Relaxed point defects in Ba3AgTeFO6 (P21/m)

Each is one defect in a periodic cell, named by the atoms that it adds and removes. Nearby atoms may have rearranged, and its site needn't be the most stable one. Unless it was free, the lattice is the bulk crystal's, which may come from another functional.

F in place of one Te atom (Ag8Ba24F9O48Te7, charge -2, atomic moments summing to 4.6 μB), loosely relaxed in r2SCAN:
96
Lattice="0 -11.8198 0 12.2485 0 -0.015 3.0425 -5.9099 11.0473" pbc="T T T"
O 12.228 -10.185 0.596
F 2.57 -1.854 0.839
F 8.959 -1.824 0.828
F 2.579 -7.275 0.925
F 9.092 -7.291 0.904
O 6.659 -10.252 1.289
O 6.446 -4.422 1.311
Ba 6.353 -7.442 1.405
O 12.256 -4.633 1.375
Ba 6.348 -1.517 1.389
Ba 2.81 -4.462 1.571
Ba 9.203 -4.491 1.573
Ba 12.294 -1.092 1.686
Ba 9.481 -10.292 1.816
Ba 2.623 -10.2 1.786
Ba 12.222 -7.609 1.758
O 4.754 -11.677 2.639
F 12.265 -10.343 2.619
O 4.728 -5.819 2.849
O 4.82 -8.952 2.924
O 4.751 -3.075 2.955
O 10.828 -2.989 3.024
Te 6.098 -10.383 3.185
Te 6.062 -4.467 3.249
Te 12.159 -4.362 3.344
O 1.301 -3.025 3.307
Ag 3.272 -13.327 3.412
O 7.4 -11.819 3.428
O 10.755 -5.699 3.428
O 1.76 -11.957 3.531
O 10.507 -11.971 3.501
O 10.542 -8.674 3.535
Ag 3.206 -7.243 3.514
O 7.387 -5.871 3.451
Ag 9.079 -13.43 3.559
O 7.471 -9.07 3.628
O 1.679 -8.607 3.624
Ag 9.051 -7.292 3.617
O 1.263 -5.727 3.596
O 7.45 -3.149 3.564
O 5.565 -10.555 5.026
O 5.616 -4.56 5.094
O 11.978 -4.09 5.233
Ba 12.29 -13.047 5.357
Ba 12.243 -7.612 5.423
Ba 6.129 -13.253 5.535
Ba 9.45 -10.354 5.505
Ba 2.786 -10.332 5.485
Ba 6.11 -7.437 5.519
Ba 2.894 -4.389 5.518
O 3.283 -13.348 5.734
O 12.112 -10.301 5.691
Ba 9.28 -4.429 5.673
O 3.358 -7.547 5.8
O 9.41 -13.371 5.921
O 9.389 -7.41 5.936
Ag 6.131 -10.296 7.254
Ag 6.124 -4.411 7.365
O 13.972 -14.641 7.537
O 13.98 -6.066 7.45
Ag 12.198 -4.445 7.465
Te 3.111 -13.27 7.64
O 13.979 -11.925 7.555
O 7.808 -5.993 7.648
O 7.797 -14.679 7.705
O 7.794 -11.963 7.656
O 14.006 -8.781 7.7
Te 3.125 -7.417 7.692
O 4.468 -6.024 7.713
O 4.476 -14.64 7.758
Te 9.171 -13.319 7.81
O 4.472 -11.916 7.756
Ag 12.226 -10.342 7.751
O 7.769 -8.713 7.752
Te 9.162 -7.368 7.819
O 10.52 -11.948 8.019
O 4.497 -8.748 7.956
O 10.501 -5.98 7.985
O 10.496 -14.704 8.055
O 10.513 -8.736 8.07
Ba 2.984 -16.25 9.306
Ba 12.39 -13.374 9.385
Ba 6.083 -13.312 9.443
Ba 12.377 -7.26 9.389
Ba 6.106 -7.24 9.455
O 2.977 -13.262 9.607
Ba 3.118 -10.385 9.603
Ba 8.949 -10.362 9.583
Ba 9.04 -16.252 9.692
O 2.957 -7.269 9.657
O 8.915 -13.285 9.796
O 8.927 -7.317 9.796
F 12.488 -16.351 10.143
F 6.206 -10.549 10.078
F 12.621 -10.531 10.057
F 6.323 -16.295 10.224

O in place of one F atom (Ag8Ba24F7O49Te8, charge -1), loosely relaxed in r2SCAN:
96
Lattice="0 -11.8198 0 12.2485 0 -0.015 3.0425 -5.9099 11.0473" pbc="T T T"
F 8.885 -7.609 0.865
F 2.791 -7.388 0.938
F 2.8 -1.498 0.939
F 8.874 -1.381 0.884
O 6.312 -10.345 1.311
O 6.228 -4.428 1.292
O 12.479 -4.422 1.284
O 12.34 -10.342 1.361
Ba 6.191 -7.393 1.434
Ba 6.175 -1.479 1.435
Ba 12.333 -7.406 1.458
Ba 9.087 -4.4 1.498
Ba 12.344 -1.463 1.463
Ba 2.99 -10.335 1.643
Ba 2.996 -4.433 1.624
Ba 9.132 -10.35 1.652
O 10.86 -5.8 3.011
O 10.873 -3.045 3.035
O 4.742 -11.716 3.099
O 4.748 -8.963 3.1
O 4.727 -5.811 3.132
O 4.719 -3.063 3.143
O 10.887 -11.715 3.257
Te 6.084 -10.342 3.296
O 10.883 -8.971 3.26
Te 6.07 -4.433 3.276
Te 12.197 -4.43 3.264
Ag 9.192 -13.316 3.441
O 1.36 -11.704 3.429
O 7.45 -11.708 3.425
Te 12.237 -10.341 3.368
O 1.356 -8.974 3.431
O 7.456 -8.981 3.428
Ag 9.195 -7.358 3.427
O 1.311 -5.798 3.447
O 7.439 -5.798 3.355
O 7.427 -3.059 3.368
O 1.321 -3.073 3.463
Ag 3.066 -13.286 3.655
Ag 3.066 -7.394 3.655
O 5.833 -10.346 5.197
O 5.913 -4.444 5.191
O 11.868 -4.445 5.15
O 12.105 -10.344 5.279
Ba 6.214 -13.298 5.438
Ba 6.214 -7.389 5.432
Ba 12.166 -13.301 5.471
Ba 12.171 -7.383 5.474
Ba 9.102 -4.432 5.525
Ba 3.042 -10.342 5.624
Ba 9.214 -10.337 5.575
Ba 3.076 -4.43 5.57
O 9.25 -13.417 5.746
O 9.243 -7.286 5.74
O 3.532 -13.417 5.915
O 3.535 -7.259 5.912
O 13.994 -8.687 7.448
O 13.994 -11.992 7.452
Ag 6.073 -10.342 7.53
Ag 6.031 -4.431 7.538
Ag 12.244 -4.426 7.458
O 13.99 -14.689 7.582
O 7.809 -11.957 7.574
O 10.515 -11.944 7.623
O 7.817 -8.735 7.585
O 10.523 -8.728 7.63
O 13.993 -5.992 7.577
O 7.826 -14.693 7.692
Te 9.178 -13.32 7.658
Ag 12.27 -10.335 7.676
Te 9.178 -7.362 7.655
O 7.817 -5.998 7.677
O 10.562 -14.657 7.793
Te 3.106 -13.324 7.789
Te 3.107 -7.358 7.785
O 10.551 -6.014 7.766
O 4.406 -11.918 8.035
O 4.406 -8.763 8.03
O 4.424 -14.685 8.16
O 4.424 -5.998 8.164
Ba 6.241 -13.254 9.438
Ba 12.236 -13.166 9.374
Ba 12.232 -7.482 9.373
Ba 6.243 -7.431 9.437
Ba 9.29 -10.336 9.532
Ba 2.812 -16.252 9.629
Ba 9.213 -16.254 9.554
Ba 2.774 -10.338 9.615
O 9.127 -13.237 9.661
O 9.13 -7.424 9.658
O 2.729 -13.261 9.757
O 2.729 -7.422 9.754
O 12.275 -10.36 10.029
F 12.325 -16.356 10.128
F 6.587 -16.254 10.193
F 6.584 -10.343 10.158

O in place of one Ag atom (Ag7Ba24F8O49Te8, charge -1), loosely relaxed in r2SCAN:
96
Lattice="0 -11.8198 0 12.2485 0 -0.015 3.0425 -5.9099 11.0473" pbc="T T T"
F 2.573 -6.967 0.812
F 9.117 -7.232 0.888
F 2.581 -1.405 0.871
F 9.13 -1.589 0.969
O 12.227 -10.466 1.278
O 6.46 -10.43 1.266
O 6.441 -4.409 1.284
Ba 6.349 -7.366 1.403
Ba 12.215 -7.279 1.438
O 12.274 -4.414 1.409
Ba 6.364 -1.493 1.446
Ba 12.178 -1.471 1.486
Ba 2.948 -10.493 1.57
Ba 9.187 -10.401 1.703
Ba 2.901 -4.403 1.655
Ba 9.214 -4.411 1.686
O 4.743 -9 2.803
O 4.792 -11.771 2.961
O 4.788 -5.819 2.951
O 4.786 -3.045 2.984
O 1.379 -8.94 3.082
O 10.891 -8.92 3.118
Te 6.071 -10.343 3.222
Te 12.25 -10.283 3.267
Te 6.094 -4.435 3.262
O 10.854 -3.02 3.314
O 1.345 -11.679 3.381
O 10.877 -11.653 3.392
O 7.393 -8.948 3.394
Ag 3.126 -7.417 3.424
O 10.844 -5.755 3.361
Te 12.212 -4.392 3.405
O 1.338 -3.03 3.405
Ag 3.103 -13.292 3.493
O 7.44 -11.693 3.51
O 1.324 -5.762 3.469
O 7.474 -5.784 3.471
O 7.467 -3.079 3.497
Ag 9.169 -7.443 3.598
Ag 9.165 -13.256 3.738
O 5.6 -10.257 5.069
O 12.301 -10.08 5.147
O 5.706 -4.454 5.131
O 12.132 -4.355 5.32
Ba 6.036 -13.248 5.429
Ba 12.352 -13.263 5.468
Ba 6.065 -7.439 5.453
Ba 12.332 -7.35 5.497
Ba 2.85 -10.301 5.61
Ba 9.243 -4.511 5.555
Ba 2.969 -4.434 5.624
O 3.3 -13.339 5.801
Ba 9.627 -10.354 5.778
O 3.178 -7.305 5.753
O 9.536 -7.485 5.877
O 9.613 -13.411 6.017
O 11.409 -11.591 7.312
Ag 6.147 -10.382 7.319
Ag 6.126 -4.454 7.383
O 7.871 -6.029 7.54
O 13.911 -14.551 7.642
O 7.696 -12.151 7.568
O 14.213 -11.829 7.624
O 14.024 -8.755 7.603
O 7.734 -8.723 7.603
O 13.895 -6.042 7.632
O 7.964 -14.892 7.678
Te 3.154 -13.307 7.719
O 4.49 -8.677 7.705
Te 3.073 -7.361 7.675
Ag 12.146 -4.355 7.661
O 4.364 -14.799 7.844
O 4.636 -12.07 7.838
Te 9.179 -7.429 7.761
O 4.363 -5.937 7.801
Te 9.128 -13.406 7.855
O 10.579 -6.11 7.959
O 10.392 -8.866 8.055
O 10.272 -11.748 8.194
O 10.639 -14.51 8.286
Ba 12.453 -12.831 9.317
Ba 6.1 -13.52 9.445
Ba 12.343 -7.631 9.367
Ba 6.081 -7.292 9.373
Ba 3.211 -10.298 9.52
Ba 9.185 -16.36 9.646
Ba 2.836 -16.285 9.572
O 3.015 -13.301 9.713
Ba 8.739 -10.26 9.674
O 3.004 -7.402 9.677
O 8.796 -13.25 9.795
O 8.87 -7.366 9.755
F 6.382 -16.271 10.079
F 6.076 -10.021 10.128
F 12.478 -16.697 10.222
F 12.842 -10.259 10.231

O in place of one Ag atom (Ag7Ba24F8O49Te8, charge -3), loosely relaxed in r2SCAN:
96
Lattice="0 -11.8198 0 12.2485 0 -0.015 3.0425 -5.9099 11.0473" pbc="T T T"
F 10.433 -6.203 0.317
F 8.339 -8.082 0.565
F 2.915 -7.135 0.884
F 2.804 -1.351 0.855
F 8.829 -1.287 0.882
O 6.218 -10.431 1.274
O 12.372 -10.347 1.259
O 6.166 -4.42 1.303
Ba 5.992 -7.404 1.351
Ba 12.408 -7.284 1.418
O 12.541 -4.367 1.357
Ba 6.183 -1.513 1.425
Ba 12.317 -1.447 1.426
Ba 9.137 -4.377 1.528
Ba 2.967 -10.406 1.592
Ba 9.048 -10.381 1.559
Ba 3.046 -4.434 1.617
O 4.664 -9.012 3.032
O 4.715 -11.774 3.063
O 10.837 -11.659 3.15
O 10.867 -8.906 3.058
O 10.909 -3.002 3.063
O 4.726 -5.821 3.196
O 10.938 -5.763 3.227
O 4.741 -3.085 3.228
Te 6.026 -10.371 3.261
Te 12.199 -10.296 3.254
O 1.353 -8.957 3.327
Ag 9.182 -7.375 3.26
O 7.453 -5.845 3.251
Te 6.097 -4.465 3.278
Te 12.255 -4.368 3.325
Ag 9.181 -13.289 3.444
O 1.295 -11.683 3.384
O 7.404 -11.722 3.415
O 7.377 -8.997 3.362
O 7.447 -3.081 3.352
O 1.398 -5.718 3.52
O 1.375 -2.997 3.452
Ag 3.05 -13.276 3.552
Ag 3.053 -7.426 3.717
O 5.738 -10.328 5.148
O 12.048 -10.242 5.145
O 6.022 -4.5 5.193
O 12 -4.272 5.215
Ba 6.138 -13.33 5.413
Ba 6.251 -7.403 5.359
Ba 12.227 -13.196 5.51
Ba 12.125 -7.429 5.475
Ba 3.075 -4.414 5.537
Ba 9.182 -4.426 5.482
Ba 9.283 -10.35 5.571
O 9.4 -13.462 5.709
Ba 2.923 -10.319 5.657
O 9.142 -7.249 5.656
O 3.402 -13.068 5.81
O 3.596 -7.196 5.951
O 14.02 -14.632 7.429
O 7.781 -11.991 7.378
O 13.941 -8.612 7.405
Ag 6.048 -10.36 7.455
O 7.82 -8.773 7.51
O 10.516 -8.68 7.491
Ag 12.249 -4.404 7.51
O 7.85 -14.704 7.588
Te 9.186 -13.303 7.609
O 10.51 -11.925 7.597
O 13.948 -11.947 7.584
Te 9.15 -7.36 7.579
O 14.06 -5.916 7.554
Ag 6.033 -4.508 7.554
O 4.51 -14.6 7.711
Te 3.112 -13.255 7.697
O 7.747 -6.043 7.698
O 10.478 -5.965 7.661
Te 3.085 -7.354 7.802
O 10.559 -14.64 7.876
O 4.362 -11.83 8.049
O 4.324 -8.811 8.034
O 4.45 -6.055 8.282
Ba 6.212 -13.222 9.346
Ba 12.175 -7.537 9.313
Ba 12.219 -13.044 9.357
Ba 6.254 -7.62 9.384
Ba 9.179 -16.231 9.52
Ba 9.469 -10.304 9.479
Ba 2.845 -16.194 9.562
O 2.93 -13.468 9.635
O 9.005 -13.167 9.583
Ba 14.731 -10.336 9.602
O 9.143 -7.44 9.592
O 14.915 -7.456 9.737
F 12.435 -16.499 10.062
O 12.019 -10.008 10.107
F 6.569 -15.82 10.195
F 6.669 -10.247 10.15

O in place of one Ba atom (Ag8Ba23F8O49Te8, charge -2), loosely relaxed in r2SCAN:
96
Lattice="0 -11.8198 0 12.2485 0 -0.015 3.0425 -5.9099 11.0473" pbc="T T T"
F 2.277 -2.387 0.425
F 2.557 -7.155 0.848
F 9.038 -7.424 0.929
F 9.052 -1.627 0.909
O 6.386 -10.326 1.341
O 6.567 -4.735 1.324
O 12.085 -10.281 1.384
O 12.271 -4.48 1.371
Ba 6.359 -1.316 1.437
Ba 6.208 -7.43 1.466
Ba 12.229 -7.362 1.465
Ba 12.4 -1.391 1.489
Ba 9.18 -10.207 1.606
Ba 2.863 -4.606 1.561
Ba 9.215 -4.383 1.652
O 4.807 -3.142 2.47
O 2.221 -11.768 2.616
O 4.789 -5.824 3.148
Te 6.084 -4.386 3.222
O 10.918 -2.976 3.244
Ag 3.387 -13.528 3.29
O 10.738 -11.597 3.302
Te 6.223 -10.294 3.332
Te 12.059 -10.208 3.333
O 4.849 -8.958 3.3
O 7.526 -8.854 3.331
O 10.763 -8.814 3.267
Ag 3.061 -7.512 3.319
O 10.804 -5.734 3.309
O 7.394 -2.967 3.306
O 5.04 -11.776 3.39
O 7.699 -11.56 3.414
O 1.226 -8.943 3.45
Te 12.204 -4.41 3.356
O 1.364 -3.102 3.431
O 1.276 -5.831 3.459
Ag 9.188 -13.309 3.629
O 1.113 -11.759 3.576
Ag 9.097 -7.253 3.745
O 7.438 -5.627 3.816
O 5.512 -3.959 4.997
Ba 3.09 -10.44 5.05
O 11.988 -10.275 5.256
O 6.212 -10.222 5.262
O 12.074 -4.385 5.281
Ba 5.987 -7.437 5.45
Ba 12.28 -13.312 5.508
Ba 6.134 -13.164 5.525
Ba 12.362 -7.381 5.462
Ba 9.159 -10.311 5.592
Ba 2.916 -4.399 5.57
O 3.116 -13.243 5.696
O 3.141 -7.537 5.74
Ba 9.294 -4.441 5.665
O 9.557 -13.394 5.938
O 9.66 -7.465 6.019
Ag 6.155 -4.419 7.139
O 7.865 -6.003 7.543
O 13.95 -6.002 7.507
O 7.852 -14.684 7.645
O 13.934 -14.612 7.6
Te 3.072 -13.254 7.615
O 7.84 -11.967 7.571
O 13.963 -11.886 7.607
Ag 6.106 -10.284 7.564
Ag 12.2 -10.253 7.56
Te 3.08 -7.361 7.649
O 4.414 -5.957 7.581
Ag 12.192 -4.398 7.61
O 4.399 -14.654 7.68
O 4.469 -11.936 7.709
O 7.868 -8.729 7.709
Te 9.207 -13.306 7.819
O 13.967 -8.713 7.783
O 4.489 -8.655 7.86
Te 9.218 -7.364 7.878
O 10.525 -11.906 8.028
O 10.501 -5.939 8.131
O 10.532 -14.669 8.152
O 10.551 -8.706 8.288
Ba 6.071 -13.4 9.394
Ba 12.397 -13.213 9.424
Ba 12.426 -7.244 9.439
Ba 6.075 -7.136 9.384
Ba 3.127 -10.315 9.516
Ba 3.19 -16.198 9.574
O 3.015 -13.275 9.637
O 3.016 -7.166 9.642
Ba 8.857 -16.218 9.675
Ba 8.98 -10.376 9.674
O 8.874 -13.268 9.786
O 8.814 -7.252 9.827
F 6.093 -16.239 9.901
F 12.774 -16.314 10.133
F 6.325 -10.763 10.065
F 12.762 -10.552 10.191

O in place of one Ba atom (Ag8Ba23F8O49Te8, charge -4), relaxed in r2SCAN:
96
Lattice="0 -11.8198 0 12.2485 0 -0.015 3.0425 -5.9099 11.0473" pbc="T T T"
F 10.472 -8.647 0.093
F 8.47 -6.905 0.838
F 2.949 -7.155 0.872
F 2.711 -1.398 0.855
F 9.048 -1.428 0.955
O 6.238 -10.415 1.268
O 12.455 -10.45 1.334
Ba 12.387 -7.339 1.348
O 6.201 -4.426 1.302
Ba 5.978 -7.282 1.358
O 12.493 -4.365 1.405
Ba 12.214 -1.542 1.38
Ba 6.29 -1.434 1.417
Ba 9.105 -4.363 1.484
Ba 3.014 -10.43 1.626
Ba 9.191 -10.322 1.577
Ba 2.953 -4.44 1.612
O 4.706 -8.969 3.041
O 10.873 -5.824 3.029
O 4.732 -2.981 3.051
O 4.819 -11.717 3.194
O 10.887 -11.685 3.209
Te 6.113 -10.28 3.249
O 7.424 -8.869 3.192
O 10.96 -8.948 3.19
O 4.704 -5.725 3.218
O 10.862 -3.065 3.163
Te 12.284 -10.349 3.311
O 1.427 -8.998 3.313
Ag 9.19 -7.366 3.296
Te 6.07 -4.361 3.272
Te 12.205 -4.441 3.323
O 7.441 -2.985 3.279
O 1.362 -11.746 3.437
O 7.516 -11.607 3.421
O 7.425 -5.712 3.437
Ag 3.057 -13.284 3.456
O 1.329 -5.814 3.464
Ag 9.198 -13.265 3.619
O 1.327 -3.09 3.576
Ag 3.052 -7.421 3.782
O 5.95 -10.146 5.148
O 12.154 -10.312 5.224
O 11.893 -4.552 5.21
O 5.921 -4.227 5.179
Ba 6.054 -13.235 5.409
Ba 12.12 -7.379 5.413
Ba 6.223 -7.343 5.395
Ba 12.358 -13.217 5.508
Ba 9.125 -4.451 5.469
Ba 9.33 -10.349 5.591
Ba 3.047 -4.332 5.56
O 3.238 -13.395 5.738
Ba 3.121 -10.266 5.74
O 9.144 -7.375 5.676
O 9.651 -13.624 5.826
O 3.628 -6.936 5.929
O 13.931 -8.4 7.18
O 7.85 -12.074 7.291
O 14.062 -11.889 7.417
O 4.629 -11.985 7.477
Ag 6.135 -10.321 7.522
Ag 6.076 -4.477 7.538
Ag 12.219 -4.324 7.531
O 7.982 -14.774 7.628
O 7.873 -8.831 7.602
O 10.568 -8.693 7.554
Te 9.172 -7.388 7.602
O 7.722 -6.113 7.639
O 10.461 -5.969 7.619
O 14.092 -5.759 7.602
O 13.965 -14.532 7.683
Te 9.273 -13.331 7.686
Te 3.166 -13.234 7.661
O 10.542 -11.889 7.663
O 4.443 -14.696 7.777
O 4.38 -8.676 7.801
Te 3.109 -7.234 7.778
Ag 12.652 -10.168 7.935
O 10.685 -14.55 8.192
O 4.5 -5.982 8.319
Ba 6.175 -13.215 9.313
Ba 6.184 -7.626 9.388
Ba 12.229 -7.46 9.366
Ba 12.42 -12.889 9.458
Ba 9.354 -10.319 9.531
Ba 9.192 -16.282 9.553
Ba 2.858 -16.094 9.614
O 3.21 -13.161 9.595
O 8.929 -13.102 9.627
O 9.147 -7.396 9.616
O 2.667 -7.339 9.686
O 11.888 -10.134 10.045
F 11.874 -16.769 10.145
F 6.54 -15.812 10.221
F 6.646 -10.298 10.165

O in place of one Te atom (Ag8Ba24F8O49Te7, charge -2, atomic moments summing to 1.9 μB), loosely relaxed in r2SCAN:
96
Lattice="0 -11.8198 0 12.2485 0 -0.015 3.0425 -5.9099 11.0473" pbc="T T T"
F 2.523 -6.985 0.782
F 2.583 -1.628 0.826
O 12.22 -10.318 0.902
F 9.16 -7.483 0.945
F 8.986 -1.781 0.853
O 6.664 -10.403 1.283
O 6.455 -4.372 1.28
Ba 6.424 -7.399 1.396
O 12.25 -4.37 1.357
Ba 6.314 -1.453 1.4
Ba 2.825 -4.361 1.548
Ba 12.327 -7.669 1.586
Ba 9.207 -4.469 1.627
Ba 9.51 -10.342 1.748
Ba 12.242 -1.204 1.672
Ba 2.62 -10.4 1.759
O 4.848 -8.95 2.765
O 4.749 -5.792 2.825
O 4.815 -11.692 2.918
O 4.721 -3.036 2.923
Te 6.144 -10.323 3.194
O 10.881 -5.922 3.155
Te 6.047 -4.417 3.224
Te 12.177 -4.48 3.332
Ag 3.155 -13.362 3.432
O 10.542 -12.01 3.425
Ag 3.257 -7.301 3.37
O 1.354 -5.778 3.374
O 10.75 -3.18 3.361
Ag 9.057 -13.417 3.528
O 1.595 -11.952 3.547
O 7.527 -8.965 3.477
O 1.733 -8.692 3.51
O 7.417 -5.763 3.457
O 1.244 -3.077 3.5
O 7.379 -3.037 3.52
O 7.464 -11.701 3.593
Ag 9.155 -7.339 3.645
O 10.896 -8.991 3.673
O 11.922 -10.014 3.913
O 5.66 -10.217 5.062
O 5.594 -4.461 5.08
O 12.036 -4.623 5.248
Ba 12.257 -13.121 5.316
O 11.976 -10.266 5.31
Ba 2.878 -10.339 5.426
Ba 12.436 -7.422 5.399
Ba 6.053 -13.267 5.468
Ba 9.214 -10.434 5.532
Ba 6.082 -7.413 5.483
Ba 2.906 -4.392 5.565
Ba 9.295 -4.445 5.649
O 3.318 -13.24 5.787
O 3.289 -7.342 5.758
O 9.409 -13.408 5.891
O 9.565 -7.425 5.898
Ag 6.106 -10.357 7.339
Ag 6.115 -4.429 7.369
O 13.94 -14.594 7.53
O 7.805 -6.067 7.54
O 13.975 -6.02 7.542
Ag 12.209 -4.384 7.522
O 7.787 -11.996 7.614
O 13.984 -11.866 7.575
O 7.862 -8.783 7.598
O 13.969 -8.741 7.552
O 7.841 -14.723 7.702
Te 3.094 -13.255 7.682
Ag 12.208 -10.299 7.674
Te 3.11 -7.386 7.663
O 4.431 -14.654 7.786
Te 9.187 -13.331 7.778
O 4.459 -8.751 7.793
Te 9.204 -7.394 7.766
O 4.467 -6.018 7.803
O 4.473 -11.921 7.885
O 10.515 -11.924 7.904
O 10.53 -14.689 8.042
O 10.494 -5.974 8
O 10.559 -8.737 8.102
Ba 6.121 -13.386 9.409
Ba 12.371 -13.296 9.388
Ba 6.123 -7.369 9.384
Ba 12.377 -7.273 9.397
Ba 2.975 -16.238 9.486
Ba 3.059 -10.322 9.579
Ba 8.987 -10.347 9.575
O 2.938 -7.397 9.633
Ba 9.046 -16.271 9.67
O 2.912 -13.289 9.652
O 8.882 -7.35 9.745
O 8.972 -13.248 9.763
F 6.278 -10.177 10.044
F 12.463 -16.409 10.153
F 6.354 -16.191 10.194
F 12.635 -10.613 10.158

O in place of one Te atom (Ag8Ba24F8O49Te7, charge -4), loosely relaxed in r2SCAN:
96
Lattice="0 -11.8198 0 12.2485 0 -0.015 3.0425 -5.9099 11.0473" pbc="T T T"
F 2.309 -2.158 0.621
F 9.053 -6.944 0.748
F 2.476 -7.218 0.798
O 12.253 -10.338 0.899
F 9.196 -1.512 0.908
O 6.903 -10.132 1.302
O 6.573 -4.486 1.269
Ba 6.514 -1.522 1.348
Ba 6.438 -7.405 1.377
O 12.211 -4.497 1.385
Ba 2.776 -4.542 1.571
Ba 9.284 -4.378 1.616
Ba 12.199 -7.656 1.731
Ba 12.36 -1.139 1.665
Ba 9.639 -10.365 1.825
Ba 2.584 -10.161 1.773
O 4.9 -11.624 2.31
O 4.814 -3.075 2.716
O 4.909 -8.951 2.847
O 4.784 -5.825 2.808
Te 6.133 -10.397 3.124
Te 6.077 -4.448 3.191
O 10.878 -2.89 3.203
Ag 3.384 -13.345 3.261
O 1.807 -11.967 3.372
O 7.413 -11.85 3.444
O 10.546 -8.675 3.386
Ag 3.223 -7.278 3.449
O 10.744 -5.612 3.446
Te 12.167 -4.342 3.368
O 1.34 -3.062 3.389
Ag 8.997 -7.291 3.517
O 1.229 -5.732 3.529
O 7.452 -3.119 3.51
O 1.583 -8.667 3.563
O 7.379 -5.823 3.58
Ag 9.153 -13.304 3.66
O 10.733 -11.805 3.781
O 7.394 -9.144 3.849
O 12.124 -10.818 4.325
O 5.396 -10.739 4.897
O 5.53 -4.399 5.025
Ba 12.447 -13.24 5.348
Ba 12.238 -7.479 5.266
O 12.053 -4.187 5.304
Ba 2.738 -10.346 5.373
Ba 6.045 -13.32 5.498
Ba 9.255 -10.214 5.514
O 11.889 -10.126 5.504
Ba 6.059 -7.396 5.468
Ba 2.847 -4.435 5.577
O 3.218 -13.369 5.744
Ba 9.307 -4.433 5.656
O 3.367 -7.509 5.805
O 9.541 -13.372 5.972
O 9.446 -7.294 5.973
Ag 6.073 -10.309 7.082
Ag 6.122 -4.448 7.304
O 13.955 -6.104 7.497
O 7.774 -14.665 7.623
O 13.963 -14.684 7.569
Te 3.095 -13.301 7.644
O 13.951 -11.956 7.559
O 7.811 -11.943 7.608
O 14.041 -8.829 7.641
Ag 12.167 -4.503 7.56
O 7.744 -8.685 7.655
Te 3.127 -7.429 7.684
O 7.854 -5.947 7.726
O 4.462 -14.67 7.757
Te 9.162 -13.326 7.825
O 4.456 -11.94 7.752
Ag 12.187 -10.423 7.759
Te 9.171 -7.366 7.844
O 4.453 -6.012 7.751
O 4.536 -8.738 7.939
O 10.465 -8.791 8.045
O 10.442 -14.745 8.133
O 10.496 -11.976 8.182
O 10.516 -6.019 8.182
Ba 12.397 -13.441 9.356
Ba 6.069 -13.324 9.4
Ba 12.429 -7.414 9.369
Ba 6.1 -7.241 9.442
Ba 3.006 -16.26 9.487
O 2.969 -13.28 9.614
Ba 3.155 -10.352 9.595
Ba 8.884 -10.364 9.591
O 2.95 -7.325 9.645
Ba 8.997 -16.246 9.765
O 8.8 -13.332 9.801
O 8.871 -7.429 9.814
F 6.211 -10.588 10.045
F 6.275 -16.275 10.168
F 12.545 -16.124 10.155
F 12.769 -10.06 10.153

O in place of one Te atom (Ag8Ba24F8O49Te7, charge -1, atomic moments summing to 0.9 μB), loosely relaxed in r2SCAN:
96
Lattice="0 -11.8198 0 12.2485 0 -0.015 3.0425 -5.9099 11.0473" pbc="T T T"
F 8.972 -1.71 0.842
O 12.263 -10.328 0.92
F 9.049 -7.419 0.911
F 2.677 -7.208 0.899
F 2.682 -1.652 0.898
O 6.527 -10.356 1.289
O 6.347 -4.429 1.308
O 12.332 -4.439 1.328
Ba 6.307 -7.414 1.409
Ba 6.273 -1.46 1.403
Ba 12.3 -7.69 1.623
Ba 2.893 -4.424 1.562
Ba 9.183 -4.44 1.606
Ba 12.275 -1.169 1.65
Ba 2.639 -10.335 1.758
Ba 9.467 -10.338 1.753
O 4.792 -8.958 2.931
O 4.776 -11.72 2.957
O 4.741 -5.812 3.013
O 4.725 -3.049 3.024
Te 6.116 -10.34 3.216
O 10.849 -5.832 3.18
O 10.827 -3.072 3.197
Te 6.071 -4.43 3.269
Te 12.201 -4.433 3.297
O 1.342 -5.777 3.432
O 7.452 -5.786 3.434
O 1.325 -3.067 3.438
O 7.431 -3.057 3.437
Ag 3.15 -13.355 3.467
Ag 9.106 -13.388 3.497
O 10.588 -11.95 3.481
O 7.473 -11.72 3.475
O 7.498 -8.973 3.464
Ag 3.18 -7.315 3.473
Ag 9.156 -7.341 3.527
O 1.653 -11.955 3.569
O 10.694 -8.806 3.575
O 1.672 -8.698 3.57
O 11.912 -10.177 3.902
O 5.762 -10.327 5.106
O 5.772 -4.43 5.15
O 12.063 -10.279 5.222
O 12.007 -4.452 5.208
Ba 12.243 -13.222 5.346
Ba 12.306 -7.403 5.394
Ba 6.133 -13.268 5.488
Ba 9.211 -10.379 5.496
Ba 2.955 -10.331 5.455
Ba 6.147 -7.415 5.493
Ba 2.999 -4.412 5.584
Ba 9.236 -4.437 5.623
O 9.342 -13.392 5.847
O 3.382 -13.289 5.778
O 3.377 -7.383 5.779
O 9.361 -7.362 5.836
Ag 6.094 -10.338 7.409
O 13.942 -14.606 7.502
O 13.974 -11.894 7.504
O 13.969 -8.761 7.526
O 13.954 -6.047 7.491
Ag 6.098 -4.423 7.49
Ag 12.226 -4.408 7.499
O 7.808 -11.961 7.62
Ag 12.228 -10.319 7.631
O 7.817 -8.748 7.641
O 7.805 -6.025 7.642
O 7.826 -14.687 7.714
Te 3.09 -13.268 7.678
Te 9.191 -13.314 7.747
Te 3.095 -7.396 7.681
Te 9.186 -7.381 7.735
O 10.538 -11.92 7.824
O 4.436 -6.016 7.849
O 10.539 -14.676 7.944
O 4.433 -14.649 7.85
O 4.446 -11.913 7.882
O 4.447 -8.752 7.886
O 10.548 -8.75 7.892
O 10.514 -5.99 7.885
Ba 6.132 -13.326 9.428
Ba 12.332 -13.288 9.367
Ba 6.137 -7.342 9.429
Ba 12.318 -7.309 9.351
Ba 2.924 -16.237 9.502
Ba 9.047 -10.344 9.542
Ba 9.114 -16.262 9.644
O 2.856 -13.26 9.647
Ba 3.016 -10.339 9.585
O 2.857 -7.388 9.649
O 9.033 -13.239 9.737
O 9.007 -7.386 9.725
F 12.384 -16.394 10.143
F 12.569 -10.54 10.125
F 6.346 -10.35 10.078
F 6.434 -16.269 10.233
